Relaxed structures: Fm-3m MnSe(100) on P63mc ZnO(11-20)

2 cells of MnSe(100) on 2 of ZnO(11-20), with [011] along [1-101]; the film is strained by +3.7% and −3.6% in the plane and +0.4% along its normal. The learned potential PET-MAD placed the film on the substrate, for up to three pairs of terminations. DFT then relaxed up to 6 Å on each side of the interface, with the rest of the substrate held and the rest of the film rigid, and the same atoms of each slab alone.

The interface (36 Mn, 56 O, 36 Se and 56 Zn atoms), relaxed in r2SCAN+rVV10:
184
Lattice="5.2019 5.5981 0 -5.2019 5.5981 0 0 0 60.48" pbc="T T F"
O 0.642 4.628 7.733
O -1.96 6.578 7.73
O 3.242 6.578 7.73
O 0.642 10.227 7.733
Zn -0.137 0.711 7.976
Zn -2.737 4.895 7.978
Zn 2.465 4.895 7.978
Zn -0.137 6.309 7.976
Zn 0 3.692 9.299
Zn -2.601 7.509 9.301
Zn 2.601 7.509 9.301
Zn 0 9.29 9.299
O 0.631 1.843 9.352
O -1.97 3.761 9.351
O 3.232 3.761 9.351
O 0.631 7.442 9.352
O 0.618 4.651 10.949
O -1.984 6.548 10.948
O 3.218 6.548 10.948
O 0.618 10.249 10.949
Zn -0.009 0.916 10.982
Zn -2.609 4.683 10.983
Zn 2.592 4.683 10.983
Zn -0.009 6.514 10.982
O 0.627 1.866 12.571
O -1.973 3.732 12.571
Zn 0.002 3.732 12.571
O 3.228 3.732 12.571
Zn -2.599 7.464 12.571
O 0.627 7.464 12.571
Zn 2.603 7.464 12.571
Zn 0.002 9.33 12.571
Zn 0.002 0.933 14.187
Zn -2.599 4.665 14.187
O 0.627 4.665 14.187
Zn 2.603 4.665 14.187
O -1.974 6.531 14.187
Zn 0.002 6.531 14.187
O 3.228 6.531 14.187
O 0.627 10.263 14.187
O 0.627 1.866 15.803
O -1.973 3.732 15.803
Zn 0.002 3.732 15.803
O 3.228 3.732 15.803
Zn -2.599 7.464 15.803
O 0.627 7.464 15.803
Zn 2.603 7.464 15.803
Zn 0.002 9.33 15.803
Zn 0.002 0.933 17.419
Zn -2.599 4.665 17.419
O 0.627 4.665 17.419
Zn 2.603 4.665 17.419
O -1.974 6.531 17.419
Zn 0.002 6.531 17.419
O 3.228 6.531 17.419
O 0.627 10.263 17.419
O 0.627 1.866 19.035
O -1.973 3.732 19.035
Zn 0.002 3.732 19.035
O 3.228 3.732 19.035
Zn -2.599 7.464 19.035
O 0.627 7.464 19.035
Zn 2.603 7.464 19.035
Zn 0.002 9.33 19.035
Zn 0.002 0.933 20.651
Zn -2.599 4.665 20.651
O 0.627 4.665 20.651
Zn 2.603 4.665 20.651
O -1.974 6.531 20.651
Zn 0.002 6.531 20.651
O 3.228 6.531 20.651
O 0.627 10.263 20.651
O 0.627 1.866 22.267
O -1.973 3.732 22.267
Zn 0.002 3.732 22.267
O 3.228 3.732 22.267
Zn -2.599 7.464 22.267
O 0.627 7.464 22.267
Zn 2.603 7.464 22.267
Zn 0.002 9.33 22.267
Zn -0.001 0.928 23.876
Zn -2.602 4.669 23.877
O 0.627 4.664 23.875
Zn 2.6 4.669 23.877
O -1.973 6.531 23.874
Zn -0.001 6.526 23.876
O 3.228 6.531 23.874
O 0.627 10.262 23.875
O 0.619 1.852 25.496
O -1.982 3.743 25.496
Zn -0.011 3.712 25.466
O 3.22 3.743 25.496
Zn -2.612 7.481 25.466
O 0.619 7.45 25.496
Zn 2.59 7.481 25.466
Zn -0.011 9.31 25.466
Zn -0.002 0.901 27.116
O 0.629 4.643 27.078
Zn -2.602 4.692 27.117
Zn 2.599 4.692 27.117
O -1.972 6.549 27.077
Zn -0.002 6.499 27.116
O 3.23 6.549 27.077
O 0.629 10.241 27.078
Zn -0.001 3.668 28.623
Zn -2.602 7.522 28.623
Zn 2.6 7.522 28.623
Zn -0.001 9.267 28.623
O 0.636 1.812 28.711
O -1.964 3.781 28.712
O 3.237 3.781 28.712
O 0.636 7.41 28.711
Mn 0.511 1.375 30.747
Mn 0.511 6.974 30.747
Mn -2.091 4.205 30.752
Mn 3.111 4.205 30.752
Se 0.541 4.282 30.928
Se -2.06 6.909 30.927
Se 3.142 6.91 30.927
Se 0.541 9.88 30.928
Se 0.481 1.406 33.583
Se -2.118 4.19 33.581
Mn 0.484 4.182 33.64
Se 3.084 4.19 33.581
Mn -2.12 6.997 33.645
Se 0.482 7.005 33.583
Mn 3.082 6.997 33.645
Mn 0.484 9.78 33.64
Mn 0.468 1.4 36.31
Mn -2.133 4.199 36.31
Se 0.468 4.199 36.31
Mn 3.069 4.199 36.31
Se -2.133 6.998 36.31
Mn 0.468 6.998 36.31
Se 3.069 6.998 36.31
Se 0.468 9.797 36.31
Se 0.465 1.403 39.019
Se -2.136 4.202 39.019
Mn 0.465 4.202 39.019
Se 3.065 4.202 39.019
Mn -2.136 7.002 39.019
Se 0.465 7.002 39.019
Mn 3.066 7.001 39.019
Mn 0.465 9.801 39.019
Mn 0.461 1.407 41.727
Mn -2.139 4.206 41.727
Se 0.461 4.206 41.727
Mn 3.062 4.206 41.727
Se -2.139 7.005 41.727
Mn 0.461 7.005 41.727
Se 3.062 7.005 41.727
Se 0.461 9.804 41.727
Se 0.458 1.41 44.436
Se -2.143 4.209 44.436
Mn 0.458 4.209 44.436
Se 3.059 4.209 44.436
Mn -2.143 7.008 44.436
Se 0.458 7.008 44.436
Mn 3.059 7.008 44.436
Mn 0.458 9.807 44.436
Mn 0.455 1.414 47.145
Mn -2.146 4.213 47.145
Se 0.455 4.213 47.145
Mn 3.056 4.213 47.145
Se -2.146 7.012 47.145
Mn 0.455 7.012 47.145
Se 3.056 7.012 47.145
Se 0.455 9.811 47.145
Se 0.456 1.409 49.848
Se -2.144 4.208 49.85
Se 3.057 4.208 49.848
Se 0.457 7.007 49.85
Mn 0.458 4.214 49.968
Mn -2.145 7.014 49.968
Mn 3.059 7.013 49.968
Mn 0.456 9.813 49.968
Mn 0.454 1.421 52.49
Mn -2.147 4.22 52.492
Mn 3.055 4.22 52.49
Mn 0.454 7.019 52.492
Se 0.454 4.21 52.718
Se -2.145 7.009 52.718
Se 3.055 7.009 52.718
Se 0.456 9.808 52.718

The strained slab of Fm-3m MnSe(100) alone (36 Mn and 36 Se atoms), relaxed in r2SCAN+rVV10:
72
Lattice="5.2019 5.5981 0 -5.2019 5.5981 0 0 0 35.84" pbc="T T F"
Se 0.5 4.202 6.956
Se -2.102 7.001 6.956
Se 3.1 7.001 6.956
Se 0.5 9.8 6.956
Mn 0.511 1.361 7.22
Mn -2.09 4.16 7.22
Mn 3.112 4.16 7.22
Mn 0.511 6.96 7.22
Mn 0.462 4.224 9.668
Mn -2.139 7.023 9.668
Mn 3.063 7.023 9.668
Mn 0.462 9.822 9.668
Se 0.469 1.407 9.81
Se -2.132 4.206 9.81
Se 3.07 4.206 9.81
Se 0.469 7.005 9.81
Mn 0.486 1.397 12.503
Mn -2.115 4.196 12.503
Se 0.486 4.196 12.503
Mn 3.087 4.196 12.503
Se -2.115 6.995 12.503
Mn 0.486 6.995 12.503
Se 3.087 6.995 12.503
Se 0.486 9.794 12.503
Se 0.483 1.4 15.211
Se -2.118 4.199 15.211
Mn 0.483 4.199 15.211
Se 3.084 4.199 15.211
Mn -2.118 6.998 15.211
Se 0.483 6.998 15.211
Mn 3.084 6.998 15.211
Mn 0.483 9.797 15.211
Mn 0.48 1.403 17.92
Mn -2.121 4.202 17.92
Se 0.48 4.202 17.92
Mn 3.081 4.202 17.92
Se -2.121 7.001 17.92
Mn 0.48 7.001 17.92
Se 3.081 7.002 17.92
Se 0.48 9.8 17.92
Se 0.476 1.407 20.629
Se -2.124 4.206 20.629
Mn 0.477 4.206 20.629
Se 3.077 4.206 20.629
Mn -2.124 7.005 20.629
Se 0.477 7.005 20.629
Mn 3.077 7.005 20.629
Mn 0.477 9.804 20.629
Mn 0.473 1.41 23.338
Mn -2.127 4.209 23.338
Se 0.473 4.209 23.338
Mn 3.074 4.209 23.338
Se -2.127 7.008 23.338
Mn 0.473 7.008 23.338
Se 3.074 7.008 23.338
Se 0.473 9.807 23.338
Se 0.475 1.405 26.041
Se -2.126 4.204 26.043
Se 3.076 4.204 26.041
Se 0.475 7.003 26.043
Mn 0.476 4.211 26.161
Mn -2.126 7.011 26.161
Mn 3.077 7.01 26.161
Mn 0.475 9.81 26.161
Mn 0.472 1.417 28.683
Mn -2.129 4.217 28.685
Mn 3.073 4.216 28.683
Mn 0.472 7.016 28.685
Se 0.473 4.207 28.91
Se -2.127 7.005 28.911
Se 3.073 7.006 28.91
Se 0.474 9.804 28.911
